Relaxed structures from a DFT study of an ordered monolayer of the thiol C8H18S (R-SH → RS* + ½ H2, R = octyl) on bare Co(0001)

They can include metastable forms, forms that only their symmetry keeps from distorting, and reference structures, such as a clean host or a free molecule. Many lattices were held, and may come from another functional. Learned potentials proposed many of the starting structures, and made any amorphous part.

A slab (16 C, 28 Co, 34 H and 2 S atoms, net moment 45 μB), relaxed in rev-vdW-DF2 with the first 14 atoms held:
80
Lattice="-8.6217 -2.1333 0 0 -4.2666 0 0 0 36" pbc="T T F"
Co -6.158 -4.978 1
Co -3.695 -4.978 1
Co -7.39 -2.844 1
Co -4.927 -2.844 1
Co -2.463 -2.844 1
Co 0 -2.844 1
Co -1.232 -0.711 1
Co -7.39 -5.689 3.001
Co -6.158 -3.556 3.001
Co -3.695 -3.555 3.001
Co -1.232 -3.555 3.001
Co -4.927 -1.422 3.001
Co -2.463 -1.422 3.001
Co 0 -1.422 3.001
Co -6.137 -4.976 5.017
Co -3.686 -4.989 5.023
Co -7.385 -2.855 5.015
Co -4.931 -2.84 5.04
Co -2.452 -2.842 5.037
Co -1.223 -0.703 5.046
Co -0.002 -2.837 5.051
Co -7.372 -5.678 6.922
Co -3.692 -3.588 6.944
Co -6.173 -3.573 6.985
Co -8.603 -3.503 7.004
Co -1.254 -3.548 7.023
Co -4.91 -1.431 7.003
Co -2.442 -1.427 6.979
S -5.248 -2.724 8.787
S -0.965 -2.191 8.808
H -2.769 -4.871 9.433
H -7.149 -5.64 9.535
C -6.493 -2.11 10.032
C -2.181 -1.362 9.979
H -7.105 -2.989 10.3
H -2.865 -2.17 10.283
H -0.837 -4.162 10.811
H -5.23 -4.873 10.913
C -5.783 -1.509 11.233
C -1.443 -0.75 11.163
H -5.025 -2.224 11.61
H -0.735 -1.49 11.581
H -3.148 -3.854 11.837
H -7.528 -4.734 11.981
C -2.413 -4.566 12.262
C -6.757 -5.432 12.362
H -3.003 -1.171 12.605
H -7.3 -2.08 12.668
H -1.175 -3.018 13.143
H -5.54 -3.892 13.275
C -1.72 -3.924 13.466
C -6.067 -4.817 13.578
H -5.279 -5.509 13.937
H -0.947 -0.351 13.853
H -3.461 -2.877 14.216
H -7.815 -3.817 14.368
C -2.684 -3.568 14.599
C -7.025 -4.507 14.727
H -3.224 -4.48 14.917
H -7.549 -5.434 15.028
H -1.473 -2.015 15.506
H -5.809 -2.968 15.641
C -2.002 -2.937 15.814
C -6.334 -3.894 15.944
H -1.217 -3.623 16.188
H -5.543 -4.584 16.299
H -3.746 -1.916 16.578
H -8.068 -2.886 16.741
C -2.971 -2.612 16.952
C -7.286 -3.584 17.098
H -3.51 -3.532 17.243
H -7.819 -4.508 17.389
H -1.763 -1.075 17.927
H -6.061 -2.053 18.06
C -2.289 -2.01 18.179
C -6.585 -2.989 18.318
H -1.544 -2.706 18.601
H -5.832 -3.687 18.722
H -3.018 -1.782 18.974
H -7.298 -2.763 19.126

A slab (16 C, 28 Co, 34 H and 2 S atoms, net moment 45 μB), relaxed in rev-vdW-DF2 with the first 14 atoms held:
80
Lattice="-8.6217 -2.1333 0 0 -4.2666 0 0 0 36" pbc="T T F"
Co -6.158 -4.978 1
Co -3.695 -4.978 1
Co -7.39 -2.844 1
Co -4.927 -2.844 1
Co -2.463 -2.844 1
Co 0 -2.844 1
Co -1.232 -0.711 1
Co -7.39 -5.689 3.001
Co -6.158 -3.556 3.001
Co -3.695 -3.555 3.001
Co -1.232 -3.555 3.001
Co -4.927 -1.422 3.001
Co -2.463 -1.422 3.001
Co 0 -1.422 3.001
Co -8.602 -4.97 5.048
Co -6.152 -4.99 5.024
Co -7.398 -2.838 5.028
Co -4.92 -2.84 5.031
Co -2.461 -2.831 5.029
Co -1.225 -0.712 5.012
Co -3.696 -4.975 5.053
Co -1.227 -3.555 6.941
Co -6.172 -3.55 6.919
Co -7.362 -5.695 7.012
Co -3.677 -3.529 6.986
Co -4.946 -1.452 7.015
Co -2.453 -1.398 6.986
Co -0.022 -1.42 7.008
S -3.76 -5.011 8.739
S -8.241 -4.772 8.827
H -6.304 -3.393 9.433
H -2.291 -2.453 9.666
C -7.12 -3.866 10.01
C -2.947 -1.701 10.127
H -7.747 -3.06 10.426
H -1.395 -4.529 10.537
H -5.902 -5.523 10.633
H -3.784 -2.22 10.625
C -6.579 -4.782 11.095
C -2.188 -0.803 11.088
H -2.866 -4.305 11.507
H -7.41 -5.353 11.551
H -5.039 -3.4 11.724
H -0.864 -2.359 11.797
C -5.849 -3.997 12.186
C -1.577 -1.631 12.224
H -6.547 -3.264 12.632
H -2.374 -2.235 12.701
H -0.086 -0.185 12.842
H -4.533 -1.312 12.863
C -5.262 -4.869 13.295
C -0.886 -0.797 13.302
H -6.065 -5.492 13.735
H -1.611 -4.343 13.726
H -8.17 -4.476 14.011
H -3.791 -3.432 13.964
C -4.594 -4.055 14.403
C -0.298 -1.646 14.429
H -5.329 -3.342 14.821
H -1.096 -2.286 14.852
H -7.488 -2.319 15.141
H -3.264 -1.337 15.127
C -4.013 -4.9 15.536
C -8.288 -2.963 15.555
H -4.814 -1.264 15.968
H -0.422 -0.137 15.971
H -2.572 -3.443 16.208
H -6.941 -4.493 16.266
C -3.378 -4.062 16.645
C -7.714 -3.822 16.681
H -4.127 -3.348 17.03
H -8.508 -4.487 17.069
H -6.32 -2.345 17.487
H -2.053 -1.331 17.461
C -2.819 -4.883 17.805
C -7.125 -3.013 17.836
H -7.893 -2.381 18.312
H -3.615 -1.199 18.3
H -2.357 -4.236 18.568
H -6.702 -3.669 18.613

A slab (16 C, 28 Co, 34 H and 2 S atoms, net moment 45 μB), relaxed in rev-vdW-DF2 with the first 14 atoms held:
80
Lattice="-8.6217 -2.1333 0 0 -4.2666 0 0 0 36" pbc="T T F"
Co -6.158 -4.978 1
Co -3.695 -4.978 1
Co -7.39 -2.844 1
Co -4.927 -2.844 1
Co -2.463 -2.844 1
Co 0 -2.844 1
Co -1.232 -0.711 1
Co -7.39 -5.689 3.001
Co -6.158 -3.556 3.001
Co -3.695 -3.555 3.001
Co -1.232 -3.555 3.001
Co -4.927 -1.422 3.001
Co -2.463 -1.422 3.001
Co 0 -1.422 3.001
Co -8.6 -4.97 5.028
Co -6.153 -4.986 5.008
Co -3.686 -4.975 5.038
Co -7.399 -2.838 5.04
Co -4.918 -2.84 5.023
Co -2.46 -2.841 5.044
Co -1.224 -0.722 5.022
Co -6.156 -3.59 6.928
Co -1.212 -3.542 6.923
Co -7.358 -5.697 6.998
Co -3.726 -3.567 6.991
Co -4.917 -1.436 6.965
Co -2.451 -1.381 6.998
Co -0.008 -1.418 7.012
S -3.599 -2.13 8.738
S -7.8 -2.594 8.848
H -1.122 -3.273 9.165
H -5.592 -5.211 9.591
C -0.398 -3.741 9.858
C -4.609 -1.201 10.019
H -4.034 -4.541 10.172
H -8.427 -5.056 10.301
H -1.576 -1.185 10.43
C -1.129 -0.292 10.907
H -5.477 -2.83 11.13
H -1.986 -3.946 11.256
C -4.725 -2.035 11.284
H -3.76 -2.542 11.478
H -8.089 -3.495 11.818
C -0.295 -0.692 12.123
H -6.041 -4.939 12.355
C -5.077 -5.462 12.513
H -8.435 -6.19 12.55
H -4.315 -4.67 12.629
H -1.622 -2.276 12.766
C -1.154 -1.368 13.193
H -1.995 -0.694 13.455
H -6.005 -2.715 13.744
H -4.242 -2.673 13.847
C -5.14 -2.028 13.793
H -8.199 -4.575 14.216
C -0.396 -1.738 14.465
H -8.527 -2.968 14.876
H -6.071 -4.755 15.002
C -5.216 -5.454 15.066
H -4.313 -4.817 15.13
H -1.786 -3.262 15.122
C -1.293 -2.36 15.536
H -2.113 -1.655 15.78
H -6.266 -2.63 16.284
C -5.342 -2.021 16.339
H -4.508 -2.748 16.389
H -8.358 -5.579 16.567
C -0.547 -2.735 16.816
H -0.048 -1.835 17.222
H -6.158 -4.685 17.53
H -1.964 -4.245 17.502
C -5.364 -5.447 17.614
H -4.415 -4.884 17.691
C -1.457 -3.342 17.882
H -2.239 -2.627 18.189
H -0.893 -3.63 18.784
H -6.538 -2.541 18.852
C -5.579 -1.996 18.888
H -4.781 -2.743 19.029
H -5.596 -5.616 19.779

A slab (8 C, 16 Co, 17 H and 1 S atoms, net moment 26.1 μB), relaxed in rev-vdW-DF2 with the first 8 atoms held:
42
Lattice="2.4633 4.2666 0 -4.9267 0 0 0 0 36" pbc="T T F"
Co -2.463 1.422 1
Co 0 1.422 1
Co -1.232 3.555 1
Co 1.232 3.555 1
Co -3.695 0.711 3.001
Co -1.232 0.711 3.001
Co -2.463 2.844 3.001
Co 0 2.844 3.001
Co -2.459 1.417 5.02
Co 0.001 1.423 5.044
Co -1.223 3.561 5.027
Co 1.233 3.558 5.028
Co -2.457 2.844 6.934
Co -3.674 0.71 6.989
Co -1.262 0.686 7
Co 0.009 2.873 6.995
S -0.018 1.368 8.682
H -1.245 3.977 9.957
C -4.202 0.653 10.243
H -2.397 1.818 10.184
H -0.134 0.434 10.9
C -3.239 1.641 10.878
H 1.179 2.615 11.012
H -2.219 0.164 12.096
C -2.721 1.142 12.23
H -0.894 2.307 12.249
H -3.578 0.948 12.904
C -1.763 2.119 12.909
H -2.267 3.098 13.027
H -0.776 0.652 14.159
C -1.28 1.632 14.275
H 0.548 2.79 14.343
H -2.157 1.44 14.922
C -0.338 2.604 14.98
H -0.84 3.586 15.088
H 0.631 1.142 16.242
C 0.117 2.115 16.356
H -2.986 3.305 16.474
H -0.772 1.915 16.981
C 1.037 3.1 17.072
H 0.529 4.064 17.241
H 1.362 2.716 18.052

A slab (8 C, 16 Co, 17 H and 1 S atoms, net moment 26 μB), relaxed in rev-vdW-DF2 with the first 8 atoms held:
42
Lattice="-4.9267 0 0 0 -4.2666 0 0 0 36" pbc="T T F"
Co -2.463 -2.844 1
Co 0 -2.844 1
Co -3.695 -0.711 1
Co -1.232 -0.711 1
Co -3.695 -3.555 3.001
Co -1.232 -3.555 3.001
Co -2.463 -1.422 3.001
Co 0 -1.422 3.001
Co -4.924 -2.847 5.048
Co -2.463 -2.848 5.025
Co -3.702 -0.708 5.026
Co -1.228 -0.708 5.024
Co -2.464 -1.409 6.936
Co -3.656 -3.567 7.002
Co -1.26 -3.566 7
Co -0.006 -1.419 6.985
S -4.88 -2.851 8.692
H -4.097 -0.959 9.991
H -1.645 -0.771 10.097
C -4.71 -1.838 10.249
C -1.139 -1.447 10.813
H -1.772 -2.349 10.908
H -4.148 -2.478 10.951
H -0.357 -4.136 12.079
H -2.866 -3.953 12.172
C -0.991 -0.77 12.179
C -2.317 -0.386 12.832
H -0.441 -1.448 12.861
H -2.957 -1.284 12.922
H -1.484 -3.127 14.121
C -2.129 -4.022 14.212
H -3.983 -2.906 14.291
C -3.43 -3.638 14.913
H -1.569 -0.463 14.855
H -4.085 -0.26 14.987
H -2.55 -2.166 16.227
C -3.206 -3.052 16.308
H -0.139 -1.92 16.438
H -2.651 -3.785 16.922
C -4.5 -2.666 17.02
H -0.227 -3.542 17.157
H -4.302 -2.236 18.014

A slab (8 C, 16 Co, 17 H and 1 S atoms, net moment 26.2 μB), relaxed in rev-vdW-DF2 with the first 8 atoms held:
42
Lattice="2.4633 4.2666 0 -4.9267 0 0 0 0 36" pbc="T T F"
Co -2.463 1.422 1
Co 0 1.422 1
Co -1.232 3.555 1
Co 1.232 3.555 1
Co -3.695 0.711 3.001
Co -1.232 0.711 3.001
Co -2.463 2.844 3.001
Co 0 2.844 3.001
Co -2.469 1.427 5.043
Co 0.009 1.424 5.027
Co 1.238 3.549 5.029
Co -1.231 3.558 5.024
Co -1.231 0.711 6.933
Co -3.705 0.699 7.003
Co -2.44 2.855 7.008
Co -0.02 2.855 6.963
S -3.54 2.058 8.73
H -2.063 0.476 9.84
C -2.646 1.338 10.206
H -0.958 2.668 10.212
H -3.448 0.968 10.867
C -1.775 2.374 10.895
H -2.369 3.288 11.09
H -0.673 0.888 12.028
C -1.208 1.839 12.214
H 0.595 3.036 12.252
H -2.042 1.586 12.896
C -0.267 2.818 12.912
H -0.788 3.785 13.057
H 0.735 1.33 14.124
C 0.23 2.306 14.263
H -2.866 3.46 14.337
H -0.64 2.1 14.915
C 1.179 3.265 14.978
H 0.681 4.247 15.106
H -2.776 1.779 16.208
C -3.285 2.752 16.342
H -1.457 3.935 16.466
H 0.757 2.545 16.97
C -2.356 3.722 17.067
H -0.396 0.417 17.258
H -2.025 3.32 18.038

A slab (8 C, 20 Co, 17 H and 1 S atoms, net moment 32.3 μB), relaxed in rev-vdW-DF2 with the first 10 atoms held:
46
Lattice="-6.1583 -2.1333 0 0 -4.2666 0 0 0 36" pbc="T T F"
Co -3.695 -4.978 1
Co -4.927 -2.844 1
Co -2.463 -2.844 1
Co 0 -2.844 1
Co -1.232 -0.711 1
Co -4.927 -5.689 3.001
Co -3.695 -3.555 3.001
Co -1.232 -3.555 3.001
Co -2.463 -1.422 3.001
Co 0 -1.422 3.001
Co -6.15 -4.968 5.024
Co -3.696 -4.966 5.027
Co -2.465 -2.839 5.031
Co -1.226 -0.706 5.029
Co -4.924 -2.84 5.06
Co -1.23 -3.545 6.95
Co -2.453 -1.409 6.949
Co -4.92 -5.674 6.986
Co -3.637 -3.564 7.019
Co -0.055 -1.431 7.015
S -4.966 -2.855 8.675
H -0.779 -2.855 9.746
H -4.548 -5.356 10.265
H -1.207 -4.493 10.266
C -5.242 -1.947 10.279
C -0.527 -3.646 10.478
H -4.925 -2.654 11.064
H -2.361 -1.758 11.54
H -2.888 -3.408 11.898
C -0.742 -3.15 11.912
H -0.009 -2.351 12.143
C -2.152 -2.632 12.187
H -0.517 -3.974 12.617
H -3.922 -5.058 13.356
H -4.511 -2.426 13.683
C -2.353 -2.255 13.655
C -3.735 -1.69 13.976
H -1.582 -1.516 13.95
H -2.17 -3.147 14.285
H -5.49 -4.116 15.18
H -6.089 -5.752 15.527
C -3.913 -5.599 15.452
H -3.132 -4.873 15.745
C -5.294 -5.027 15.769
H -3.734 -2.234 16.068
H -5.393 -4.765 16.834

A slab (8 C, 20 Co, 17 H and 1 S atoms, net moment 32.3 μB), relaxed in rev-vdW-DF2 with the first 10 atoms held:
46
Lattice="-6.1583 -2.1333 0 0 -4.2666 0 0 0 36" pbc="T T F"
Co -3.695 -4.978 1
Co -4.927 -2.844 1
Co -2.463 -2.844 1
Co 0 -2.844 1
Co -1.232 -0.711 1
Co -4.927 -5.689 3.001
Co -3.695 -3.555 3.001
Co -1.232 -3.555 3.001
Co -2.463 -1.422 3.001
Co 0 -1.422 3.001
Co -6.149 -4.972 5.038
Co -3.695 -4.969 5.027
Co -2.464 -2.844 5.019
Co -1.22 -0.713 5.027
Co -4.93 -2.838 5.061
Co -1.259 -3.555 6.941
Co -2.448 -1.414 6.942
Co -4.903 -5.66 7.004
Co -3.666 -3.549 6.987
Co -0.048 -1.458 7.023
S -4.955 -2.899 8.699
H -2.088 -3.778 9.538
H -4.291 -4.741 10.094
C -4.139 -3.654 10.196
H -2.54 -2.193 10.178
C -2.673 -3.281 10.338
H -4.73 -3.289 11.052
H -0.049 -3.78 11.158
C -2.136 -3.672 11.715
H -0.56 -2.196 11.744
H -2.254 -4.762 11.868
C -0.675 -3.283 11.924
H -2.751 -3.192 12.501
H -4.222 -1.615 12.897
C -0.183 -3.629 13.328
H -4.763 -4.284 13.413
H -0.305 -0.449 13.503
C -4.896 -5.365 13.609
H -0.84 -3.136 14.071
H -2.323 -1.551 14.642
C -4.463 -5.676 15.042
H -2.849 -4.214 15.189
H -4.614 -2.487 15.24
C -3.011 -5.295 15.328
H -5.134 -5.144 15.743
H -2.716 -1.284 16.357

A slab (8 C, 20 Co, 17 H and 1 S atoms, net moment 32.3 μB), relaxed in rev-vdW-DF2 with the first 10 atoms held:
46
Lattice="-6.1583 -2.1333 0 0 -4.2666 0 0 0 36" pbc="T T F"
Co -3.695 -4.978 1
Co -4.927 -2.844 1
Co -2.463 -2.844 1
Co 0 -2.844 1
Co -1.232 -0.711 1
Co -4.927 -5.689 3.001
Co -3.695 -3.555 3.001
Co -1.232 -3.555 3.001
Co -2.463 -1.422 3.001
Co 0 -1.422 3.001
Co -6.152 -4.966 5.042
Co -3.697 -4.966 5.041
Co -4.923 -2.836 5.046
Co -2.47 -2.841 5.023
Co -1.222 -0.706 5.017
Co -1.229 -3.56 6.948
Co -2.459 -1.425 6.946
Co -4.922 -5.668 7
Co -3.638 -3.545 7.008
Co -0.051 -1.411 7.006
S -4.972 -4.191 8.695
H -0.927 -4.075 9.679
H -4.667 -1.779 10.218
C -5.3 -5.143 10.264
H -1.23 -2.45 10.319
C -0.608 -3.354 10.459
H -4.933 -4.486 11.07
H -2.55 -0.913 11.444
C -0.831 -3.933 11.859
H -2.952 -3.522 11.916
H -0.156 -0.533 12.012
C -2.268 -4.365 12.138
H -0.528 -3.181 12.613
H -4.113 -1.915 13.282
C -2.46 -4.815 13.587
H -4.604 -4.525 13.66
H -1.731 -1.351 13.817
C -3.866 -5.31 13.92
H -2.203 -3.976 14.261
H -5.676 -2.838 15.116
C -4.034 -1.426 15.391
H -0.042 -3.319 15.509
H -3.278 -2.19 15.654
C -5.432 -1.948 15.721
H -3.807 -4.813 16.021
H -5.522 -2.228 16.782
